Relaxed structures: Pm-3m Ba3SnO(111) on Cmcm FeAl6(001)

2 cells of Ba3SnO(111) on 4 of FeAl6(001), with [10-1] along [100]; the film is strained by −4.0% and −4.2% in the plane and +2.8% along its normal. The learned potential PET-MAD placed the film on the substrate, for up to three pairs of terminations. DFT then relaxed up to 6 Å on each side of the interface, with the rest of the substrate held and the rest of the film rigid, and the same atoms of each slab alone.

The interface (72 Al, 24 Ba, 12 Fe, 8 O and 8 Sn atoms), relaxed in r2SCAN+rVV10:
124
Lattice="5.5664 4.8275 0 -8.3734 9.655 0 0 0 38.4" pbc="T T F"
Al 0.75 2.541 7.191
Al -1.936 4.451 7.19
Al 2.941 4.451 7.19
Al -3.436 7.369 7.191
Al 1.44 7.369 7.191
Al -6.122 9.278 7.19
Al -1.246 9.278 7.19
Al -2.747 12.196 7.191
Fe -0.136 0.156 7.445
Fe -4.322 4.984 7.445
Fe 0.554 4.984 7.445
Fe -3.632 9.811 7.445
Al -1.549 1.79 8.3
Al -5.736 6.618 8.3
Al -0.859 6.618 8.3
Al -5.046 11.445 8.3
Al 0.926 0.887 9.435
Al -0.321 4.034 9.436
Al 4.556 4.034 9.436
Al -3.261 5.714 9.435
Al 1.616 5.714 9.435
Al -4.507 8.862 9.436
Al 0.369 8.862 9.436
Al -2.571 10.542 9.435
Al -2.72 3.136 10.21
Al 2.156 3.136 10.21
Al -6.907 7.963 10.21
Al -2.031 7.963 10.21
Al -0.215 2.293 11.571
Fe -4.029 4.644 11.605
Fe 0.848 4.644 11.605
Al -1.554 5.366 11.571
Al 3.323 5.366 11.571
Al -4.402 7.121 11.571
Al 0.474 7.121 11.571
Fe -8.215 9.472 11.605
Fe -3.339 9.472 11.605
Al -5.74 10.194 11.571
Al -0.864 10.194 11.571
Al -3.712 11.948 11.571
Al -2.71 3.125 12.875
Al 2.167 3.125 12.875
Al -6.897 7.952 12.875
Al -2.02 7.952 12.875
Al -3.232 5.699 13.729
Al -4.461 8.782 13.725
Al 0.379 8.834 13.728
Al -2.497 10.483 13.726
Al 0.904 0.917 13.778
Al -0.261 3.927 13.774
Al 4.531 4.063 13.774
Al 1.716 5.641 13.774
Al -0.754 6.491 14.503
Al -4.957 11.339 14.478
Al -5.699 6.57 14.64
Al -1.551 1.789 14.866
Al -1.984 4.348 15.838
Al 1.543 7.41 15.829
Al -6.173 9.172 15.828
Fe -3.684 9.866 15.835
Al -2.645 12.238 15.821
Fe -4.362 5.029 15.869
Al -3.29 7.372 15.9
Al -1.266 9.128 15.908
Fe -0.181 0.215 15.975
Al 0.842 2.547 16.038
Al 2.928 4.347 16.032
Fe 0.525 5.021 15.991
Al -0.841 6.598 17.088
Al -5.066 11.453 17.084
Al -5.587 6.442 17.283
Al 4.202 6.395 17.718
Al -4.567 8.896 17.977
Al -2.608 10.623 17.971
Al -0.367 4.045 18.139
Al -3.105 5.611 18.092
Al 1.616 5.778 18.129
Al 0.462 8.701 18.099
Al -7.25 10.412 18.247
Al -3.707 13.459 18.215
Al -2.102 8.058 18.738
Al -6.839 7.886 18.953
Al -2.823 3.272 19.355
O 0.762 4.762 19.443
Al -4.821 11.138 19.632
O -0.832 12.194 20.553
Ba -0.542 6.353 21.194
Ba 2.974 5.036 21.288
Ba 0.121 2.697 21.381
Ba -4.052 7.417 21.351
Ba -1.459 9.939 21.386
Sn 2.217 8.683 21.956
Ba -7.493 8.783 22.148
Sn -4.835 11.231 22.232
O -0.738 0.866 23.122
O -2.014 7.924 23.149
Ba -2.693 5.934 24.703
Ba 0.052 8.383 24.684
Ba 3.503 7.133 24.813
Ba 4.166 3.625 24.922
Sn 0.731 4.766 24.922
Ba -3.411 9.5 24.869
Ba 1.364 1.269 24.95
Sn -0.664 11.996 25.035
O 2.116 8.795 26.483
O -4.854 11.209 26.483
Ba 2.127 3.165 28.032
Ba -1.361 4.364 28.038
Ba 1.422 6.787 28.036
Ba -5.548 9.2 28.036
Ba 0.723 10.407 28.032
Ba -2.765 11.605 28.038
Sn 4.908 5.578 28.276
Sn -2.061 7.991 28.276
O 0.727 4.769 29.888
O -0.676 12.01 29.888
Ba 0.039 2.758 31.234
Ba 2.824 5.183 31.219
Ba -0.68 6.387 31.214
Ba -4.146 7.596 31.219
Sn 2.114 8.797 31.156
Ba -1.365 9.999 31.234
Sn -4.856 11.211 31.156
Ba -2.084 13.628 31.214

The strained slab of Pm-3m Ba3SnO(111) alone (24 Ba, 8 O and 8 Sn atoms), relaxed in r2SCAN+rVV10:
40
Lattice="5.5664 4.8275 0 -8.3734 9.655 0 0 0 24" pbc="T T F"
O 0.807 5.106 6.71
O -6.156 7.519 6.708
Ba -0.653 6.805 7.066
Ba -7.625 9.209 7.08
Ba 3.009 5.524 7.182
Ba -3.955 7.953 7.156
Sn -3.4 4.138 7.926
Sn -4.805 11.383 7.926
Ba 0.157 3.204 8.023
Ba -1.232 10.448 8.034
O -0.626 0.825 9.233
O -2.03 8.069 9.224
Ba -2.723 6.038 10.688
Ba -4.126 13.277 10.698
Ba 0.073 8.318 10.781
Ba -6.896 10.736 10.78
Ba 3.49 7.147 10.875
Ba -3.485 9.557 10.867
Sn 0.739 4.766 11.164
Sn -0.667 12.008 11.168
O 2.123 8.796 12.535
O -4.847 11.209 12.535
Ba 2.133 3.166 14.083
Ba -1.355 4.365 14.09
Ba -4.837 5.58 14.083
Ba 1.429 6.787 14.088
Ba -5.541 9.201 14.088
Ba -2.758 11.606 14.09
Sn -0.652 0.751 14.327
Sn -2.055 7.992 14.327
O 0.734 4.77 15.939
O -0.67 12.011 15.939
Sn 2.121 8.798 17.208
Sn -4.849 11.211 17.208
Ba 0.045 2.759 17.286
Ba 2.83 5.183 17.271
Ba -0.674 6.387 17.266
Ba -4.139 7.597 17.271
Ba -1.358 10 17.286
Ba -2.077 13.629 17.266

The interface (72 Al, 24 Ba, 12 Fe, 8 O and 8 Sn atoms), relaxed in r2SCAN+rVV10:
124
Lattice="5.5664 4.8275 0 -8.3734 9.655 0 0 0 38.4" pbc="T T F"
Al -0.769 6.504 7.038
Al 4.108 6.504 7.038
Al -4.956 11.331 7.038
Al -0.079 11.331 7.038
Al 0.915 2.515 8.213
Al -1.933 4.271 8.22
Al 2.944 4.271 8.22
Al -3.272 7.342 8.213
Al 1.605 7.342 8.213
Al -6.119 9.099 8.22
Al -1.243 9.099 8.22
Al -2.582 12.169 8.213
Fe -0.169 0.196 8.423
Fe -4.356 5.023 8.423
Fe 0.521 5.023 8.423
Fe -3.666 9.851 8.423
Al -1.476 1.702 9.656
Al -5.663 6.529 9.656
Al -0.787 6.529 9.656
Al -4.973 11.357 9.656
Al 0.969 0.858 10.47
Al -0.295 3.987 10.471
Al 4.581 3.987 10.471
Al -3.217 5.686 10.47
Al 1.659 5.686 10.47
Al -4.482 8.814 10.471
Al 0.395 8.814 10.471
Al -2.528 10.513 10.47
Al -2.723 3.139 11.316
Al 2.154 3.139 11.316
Al -6.909 7.967 11.316
Al -2.033 7.967 11.316
Al -0.207 2.285 12.633
Fe -4.027 4.643 12.633
Fe 0.85 4.643 12.633
Al -1.543 5.356 12.633
Al 3.334 5.356 12.633
Al -4.394 7.113 12.633
Al 0.483 7.113 12.633
Fe -8.213 9.471 12.633
Fe -3.337 9.471 12.633
Al -5.73 10.183 12.633
Al -0.853 10.183 12.633
Al -3.704 11.94 12.633
Al -2.71 3.125 13.946
Al 2.167 3.125 13.946
Al -6.897 7.952 13.946
Al -2.02 7.952 13.946
Al 0.891 0.904 14.776
Al -3.251 5.7 14.816
Al 1.572 5.717 14.833
Al -4.431 8.749 14.751
Al -2.579 10.543 14.759
Al -3.77 13.597 14.774
Al -0.294 3.94 14.874
Al 0.425 8.73 14.852
Al -0.12 11.3 15.635
Al 4.004 6.507 15.707
Al -5.058 11.34 15.67
Al -0.873 6.518 15.853
Al -6.16 9.031 16.672
Al 2.865 4.208 16.834
Fe -3.707 9.819 16.837
Al -2.085 4.263 16.911
Fe 5.363 4.957 16.921
Al -1.351 9.128 16.854
Al -2.702 12.156 16.962
Al 0.747 2.467 17.129
Fe 0.457 4.956 17.135
Al -3.334 7.331 17.063
Al 1.496 7.303 17.086
Fe 1.106 9.815 17.095
Al -0.323 11.582 18.24
Al 3.846 6.352 18.323
Al -5.026 11.392 18.347
Al -0.824 6.499 18.602
Al -4.598 8.825 18.945
Al -7.162 10.025 18.859
Al -2.571 10.385 18.986
Al -3.83 13.573 19.11
Al -0.749 3.85 19.155
Al -0.035 9.176 19.214
Al -3.291 5.735 19.253
Al 1.864 4.077 19.385
O -0.187 7.531 19.987
O -8.057 9.329 20.251
Ba 2.132 7.462 21.144
Ba -2.064 8.379 21.705
Ba -5.28 10.205 21.847
Ba -2.071 12.152 21.759
Ba -0.27 1.554 21.887
Sn -4.515 5.891 21.902
Ba -0.773 5.258 22.108
Sn 2.531 3.948 22.159
O -3.157 10.222 23.333
O -1.665 3.115 23.387
Ba -3.207 4.52 24.949
Ba 3.035 5.863 24.941
Ba -3.91 8.203 24.981
Ba -1.058 10.515 24.955
Ba -4.461 11.919 25.013
Sn -7.296 9.449 25.068
Ba 0.291 3.334 25.181
Sn -0.428 6.999 25.183
O 2.445 3.802 26.656
O -4.525 6.215 26.656
Ba 1.751 1.793 28.209
Ba 4.534 4.198 28.211
Ba 1.052 5.413 28.204
Ba -2.436 6.612 28.211
Ba -5.918 7.827 28.204
Ba 0.348 9.035 28.209
Sn -1.733 2.998 28.448
Sn -3.136 10.239 28.448
O -0.347 7.017 30.06
O -7.317 9.431 30.06
Sn 2.443 3.804 31.329
Sn -4.527 6.218 31.329
Ba -0.351 1.393 31.387
Ba -1.036 5.006 31.407
Ba 1.749 7.431 31.392
Ba -1.755 8.634 31.387
Ba -5.22 9.844 31.392
Ba -2.439 12.247 31.407

The interface (72 Al, 24 Ba, 12 Fe, 8 O and 8 Sn atoms), relaxed in r2SCAN+rVV10:
124
Lattice="5.5664 4.8275 0 -8.3734 9.655 0 0 0 38.4" pbc="T T F"
Al -0.574 3.994 7.091
Al 4.303 3.994 7.091
Al -4.761 8.821 7.091
Al 0.116 8.821 7.091
Al -3.199 5.248 7.193
Al 1.678 5.248 7.193
Al -7.386 10.076 7.193
Al -2.509 10.076 7.193
Al -0.924 6.539 7.812
Al 3.952 6.539 7.812
Al -5.111 11.366 7.812
Al -0.234 11.366 7.812
Al 0.786 2.494 9.118
Al -3.401 7.321 9.118
Al 1.476 7.321 9.118
Al -2.711 12.149 9.118
Fe 0.436 4.984 9.335
Fe 5.313 4.984 9.335
Fe -3.75 9.811 9.335
Fe 1.126 9.811 9.335
Al -2.041 4.25 9.451
Al 2.835 4.25 9.451
Al -6.228 9.077 9.451
Al -1.351 9.077 9.451
Al -0.884 6.528 10.522
Al 3.993 6.528 10.522
Al -5.071 11.355 10.522
Al -0.194 11.355 10.522
Al 0.875 0.909 11.464
Al -0.266 3.935 11.456
Al -3.312 5.737 11.464
Al 1.565 5.737 11.464
Al -4.453 8.762 11.456
Al 0.424 8.762 11.456
Al -2.622 10.564 11.464
Al -3.763 13.59 11.456
Al -2.71 3.125 12.313
Al 2.167 3.125 12.313
Al -6.897 7.952 12.313
Al -2.02 7.952 12.313
Al -0.207 2.285 13.626
Fe -4.027 4.643 13.626
Fe 0.85 4.643 13.626
Al -1.543 5.356 13.626
Al 3.334 5.356 13.626
Al -4.394 7.113 13.626
Al 0.483 7.113 13.626
Fe -8.213 9.471 13.626
Fe -3.337 9.471 13.626
Al -5.73 10.183 13.626
Al -0.853 10.183 13.626
Al -3.704 11.94 13.626
Al -1.998 7.894 14.932
Al -1.296 12.692 14.912
Al 2.108 3.16 14.984
Al 2.78 8.007 14.982
Al -7.283 10.386 15.746
Al -3.734 13.572 15.74
Al -0.39 4.116 15.801
Al 1.609 5.736 15.783
Al -4.485 8.78 15.813
Al -2.457 10.426 15.84
Al -3.236 5.702 15.872
Al 0.312 8.891 15.913
Al -1.357 1.626 16.304
Al -4.897 11.314 16.465
Al -0.18 11.363 16.835
Al -0.853 6.682 16.905
Fe -0.131 0.197 17.717
Al 0.978 2.567 17.749
Al 2.968 4.404 17.881
Fe 0.548 5.055 17.852
Fe -3.661 9.892 17.896
Fe -4.338 5.091 18.04
Al -3.412 7.449 17.99
Al 1.678 7.431 17.96
Al -2.609 12.233 18.033
Al -6.126 9.212 18.131
Al -1.93 4.499 18.157
Al -1.211 8.97 18.55
Al -1.278 1.774 18.95
Al -5.028 11.541 19.017
Al -5.729 6.612 19.441
Al -0.144 6.277 19.768
O -1.154 7.783 20.02
O -1.169 1.69 20.69
Ba -2.701 3.307 21.435
Ba 4.036 4.199 21.473
Ba -3.695 10.183 21.509
Ba 1.116 2.064 21.565
Ba -3.017 6.709 21.596
Sn -6.442 7.816 21.9
Ba -0.36 9.121 22.104
Sn 0.471 5.533 22.265
O -5.014 11.829 23.259
O -3.716 4.757 23.387
Ba -5.777 9.846 24.765
Ba -2.956 12.26 24.843
Ba -1.555 5.028 24.934
Ba 1.993 3.82 24.954
Ba 1.326 7.479 25.038
Sn -0.82 1.419 25.087
Ba -4.948 6.304 25.092
Sn -2.261 8.697 25.11
O 0.539 5.472 26.609
O -6.431 7.885 26.609
Ba -0.155 3.463 28.162
Ba 2.628 5.868 28.164
Ba -0.854 7.083 28.157
Ba -4.342 8.282 28.164
Ba -7.824 9.497 28.157
Ba -1.558 10.705 28.162
Sn -3.639 4.668 28.401
Sn -5.042 11.909 28.401
O -0.85 1.446 30.013
O -2.253 8.687 30.013
Ba 1.247 1.859 31.345
Ba -2.257 3.063 31.34
Sn 0.537 5.474 31.282
Sn -6.433 7.887 31.282
Ba -0.157 9.101 31.345
Ba -3.661 10.305 31.34
Ba 4.028 4.262 31.359
Ba -2.942 6.676 31.359
